Relaxed structures: Pm-3m Ca3SnO(100) on Fm-3m LiI(100)

4 cells of Ca3SnO(100) on 5 of LiI(100), with [010] along [01-3]; the film is strained by −1.8% and −1.8% in the plane and +1.4% along its normal. The learned potential PET-MAD placed the film on the substrate, for up to three pairs of terminations. DFT then relaxed up to 6 Å on each side of the interface, with the rest of the substrate held and the rest of the film rigid, and the same atoms of each slab alone.

The interface (60 Ca, 35 I, 35 Li, 20 O and 20 Sn atoms), relaxed in r2SCAN+rVV10:
170
Lattice="4.2215 8.443 0 -8.443 4.2215 0 0 0 60.48" pbc="T T F"
I -2.106 2.107 7.669
I -6.327 6.328 7.669
I -2.106 6.328 7.669
I 2.116 6.328 7.669
I -2.106 10.55 7.669
Li -8.438 4.223 7.935
Li -4.216 4.223 7.935
Li 0.005 4.223 7.935
Li -4.216 8.444 7.935
Li 0.005 8.444 7.935
Li -2.097 2.118 10.598
Li -6.319 6.339 10.598
Li -2.097 6.339 10.598
Li 2.124 6.339 10.598
Li -2.097 10.561 10.598
I -8.44 4.219 10.729
I -4.218 4.219 10.729
I 0.003 4.219 10.729
I -4.218 8.441 10.729
I 0.003 8.441 10.729
Li 0 0 13.648
I -2.111 2.111 13.648
Li -4.221 4.221 13.648
Li 0 4.221 13.648
I -6.332 6.332 13.648
I -2.111 6.332 13.648
I 2.111 6.332 13.648
Li -4.221 8.443 13.648
Li 0 8.443 13.648
I -2.111 10.554 13.648
I 0 0 16.633
Li -2.111 2.111 16.633
I -4.221 4.221 16.633
I 0 4.221 16.633
Li -6.332 6.332 16.633
Li -2.111 6.332 16.633
Li 2.111 6.332 16.633
I -4.221 8.443 16.633
I 0 8.443 16.633
Li -2.111 10.554 16.633
Li 0 0 19.618
I -2.111 2.111 19.618
Li -4.221 4.221 19.618
Li 0 4.221 19.618
I -6.332 6.332 19.618
I -2.111 6.332 19.618
I 2.111 6.332 19.618
Li -4.221 8.443 19.618
Li 0 8.443 19.618
I -2.111 10.554 19.618
Li -2.035 2.139 22.632
I -4.23 4.211 22.557
I 0.007 4.216 22.574
Li -2.027 6.298 22.574
I -4.199 8.448 22.634
I 0.012 8.457 22.645
Li -2.104 10.544 22.622
I -4.222 12.611 22.629
Li 2.068 6.26 22.739
Li -6.407 6.375 22.708
Li -4.219 4.202 25.308
Li -4.126 8.524 25.503
Li -4.198 12.603 25.507
I -2.124 2.061 25.624
I -2.12 6.39 25.559
Li 0.055 8.492 25.577
I -6.33 6.253 25.651
I 2.185 6.261 25.81
I -2.052 10.61 25.907
Li -0.085 4.793 26.74
O -0.268 4.323 28.448
Ca -1.281 2.434 28.745
Ca -5.55 4.546 28.725
O -4.548 6.437 28.729
Ca -6.306 7.924 28.707
Ca -2.338 5.9 28.762
Sn -3.473 3.31 30.818
Sn -7.715 5.404 30.829
Ca -0.166 4.596 30.911
Ca 1.712 8.37 30.93
Ca -2.515 10.483 30.922
Ca -4.449 6.663 31.031
Sn -1.339 7.555 31.156
Sn -5.559 9.659 31.164
Ca -1.355 2.252 33.271
Ca -5.579 4.353 33.306
O -0.304 4.35 33.391
Ca -2.403 5.408 33.395
O -4.53 6.455 33.424
Ca -6.642 7.529 33.41
O 1.819 8.596 33.37
Ca -0.293 9.643 33.377
O -2.401 10.706 33.37
Ca -4.519 11.753 33.381
Ca 0.761 6.474 33.473
Ca -3.461 8.59 33.483
Sn -3.464 3.306 35.804
Ca -0.298 4.361 35.804
Sn -7.686 5.416 35.804
Ca -4.519 6.472 35.804
Sn -1.353 7.527 35.804
Ca 1.813 8.583 35.804
Sn -5.575 9.638 35.804
Ca -2.409 10.693 35.804
Ca -1.353 2.25 38.241
Ca -5.575 4.361 38.241
O -0.298 4.361 38.241
Ca -2.409 5.416 38.241
O -4.519 6.472 38.241
Ca 0.758 6.472 38.241
Ca -6.63 7.527 38.241
Ca -3.464 8.583 38.241
O 1.813 8.583 38.241
Ca -0.298 9.638 38.241
O -2.409 10.693 38.241
Ca -4.519 11.749 38.241
Sn -3.464 3.306 40.679
Ca -0.298 4.361 40.679
Sn -7.686 5.416 40.679
Ca -4.519 6.472 40.679
Sn -1.353 7.527 40.679
Ca 1.813 8.583 40.679
Sn -5.575 9.638 40.679
Ca -2.409 10.693 40.679
Ca -1.353 2.25 43.117
Ca -5.575 4.361 43.117
O -0.298 4.361 43.117
Ca -2.409 5.416 43.117
O -4.519 6.472 43.117
Ca 0.758 6.472 43.117
Ca -6.63 7.527 43.117
Ca -3.464 8.583 43.117
O 1.813 8.583 43.117
Ca -0.298 9.638 43.117
O -2.409 10.693 43.117
Ca -4.519 11.749 43.117
Sn -3.464 3.306 45.555
Ca -0.298 4.361 45.555
Sn -7.686 5.416 45.555
Ca -4.519 6.472 45.555
Sn -1.353 7.527 45.555
Ca 1.813 8.583 45.555
Sn -5.575 9.638 45.555
Ca -2.409 10.693 45.555
Ca -1.354 2.25 47.892
Ca -5.575 4.361 47.892
O 1.801 8.563 47.942
O -2.42 10.674 47.942
O -0.291 4.38 48.009
Ca -2.404 5.43 48.004
O -4.513 6.491 48.009
Ca -6.625 7.541 48.004
Ca -0.305 9.627 47.973
Ca -4.527 11.737 47.973
Ca 0.758 6.473 48.086
Ca -3.464 8.584 48.086
Sn -3.457 3.322 50.221
Sn -7.678 5.433 50.221
Ca 1.913 8.787 50.414
Ca -2.308 10.898 50.414
Ca -0.4 4.159 50.461
Ca -4.621 6.27 50.461
Sn -1.355 7.527 50.57
Sn -5.577 9.638 50.57
Ca 0.848 6.658 52.706
O 1.787 8.546 52.729
Ca -3.373 8.768 52.706
Ca -0.075 10.093 52.717
O -2.434 10.656 52.729
Ca -4.296 12.204 52.717

The strained slab of Pm-3m Ca3SnO(100) alone (60 Ca, 20 O and 20 Sn atoms), relaxed in r2SCAN+rVV10:
100
Lattice="4.2215 8.443 0 -8.443 4.2215 0 0 0 38.4" pbc="T T F"
O -0.31 4.307 7.169
Ca -2.18 5.845 7.207
O -4.531 6.418 7.169
Ca -6.403 7.957 7.207
Ca -1.253 2.422 7.256
Ca -5.475 4.534 7.255
Sn -3.469 3.267 9.347
Sn -7.691 5.378 9.347
Ca 1.711 8.351 9.435
Ca -2.51 10.462 9.436
Ca -0.186 4.556 9.476
Ca -4.408 6.667 9.474
Sn -1.337 7.531 9.682
Sn -5.558 9.642 9.682
Ca -1.349 2.226 11.802
Ca -5.572 4.338 11.801
O -0.302 4.323 11.933
Ca -2.405 5.393 11.913
O -4.523 6.434 11.933
Ca -6.626 7.505 11.914
O 1.824 8.576 11.891
Ca -0.292 9.619 11.889
O -2.397 10.686 11.891
Ca -4.514 11.729 11.889
Ca 0.763 6.454 11.989
Ca -3.457 8.564 11.988
Sn -3.459 3.284 14.323
Ca -0.293 4.34 14.323
Sn -7.68 5.395 14.323
Ca -4.514 6.45 14.323
Sn -1.348 7.506 14.323
Ca 1.818 8.561 14.323
Sn -5.57 9.617 14.323
Ca -2.404 10.672 14.323
Ca -1.348 2.229 16.761
Ca -5.57 4.34 16.761
O -0.293 4.34 16.761
Ca -2.404 5.395 16.761
O -4.514 6.45 16.761
Ca 0.763 6.45 16.761
Ca -6.625 7.506 16.761
Ca -3.459 8.561 16.761
O 1.818 8.561 16.761
Ca -0.293 9.617 16.761
O -2.404 10.672 16.761
Ca -4.514 11.727 16.761
Sn -3.459 3.284 19.199
Ca -0.293 4.34 19.199
Sn -7.68 5.395 19.199
Ca -4.514 6.45 19.199
Sn -1.348 7.506 19.199
Ca 1.818 8.561 19.199
Sn -5.57 9.617 19.199
Ca -2.404 10.672 19.199
Ca -1.348 2.229 21.636
Ca -5.57 4.34 21.636
O -0.293 4.34 21.636
Ca -2.404 5.395 21.636
O -4.514 6.45 21.636
Ca 0.763 6.45 21.636
Ca -6.625 7.506 21.636
Ca -3.459 8.561 21.636
O 1.818 8.561 21.636
Ca -0.293 9.617 21.636
O -2.404 10.672 21.636
Ca -4.514 11.727 21.636
Sn -3.459 3.284 24.074
Ca -0.293 4.34 24.074
Sn -7.68 5.395 24.074
Ca -4.514 6.45 24.074
Sn -1.348 7.506 24.074
Ca 1.818 8.561 24.074
Sn -5.57 9.617 24.074
Ca -2.404 10.672 24.074
Ca -1.349 2.229 26.412
Ca -5.57 4.34 26.412
O -0.286 4.359 26.529
Ca -2.399 5.409 26.524
O -4.508 6.47 26.529
Ca -6.62 7.519 26.524
O 1.806 8.541 26.461
Ca -0.3 9.605 26.492
O -2.415 10.652 26.461
Ca -4.521 11.716 26.492
Ca 0.763 6.452 26.605
Ca -3.459 8.563 26.605
Sn -3.452 3.301 28.74
Sn -7.673 5.411 28.74
Ca 1.918 8.766 28.933
Ca -2.303 10.877 28.933
Ca -0.395 4.138 28.981
Ca -4.616 6.249 28.981
Sn -1.35 7.506 29.089
Sn -5.572 9.617 29.089
Ca 0.853 6.636 31.225
O 1.792 8.524 31.249
Ca -3.368 8.747 31.225
Ca -0.07 10.072 31.236
O -2.429 10.635 31.249
Ca -4.291 12.182 31.236
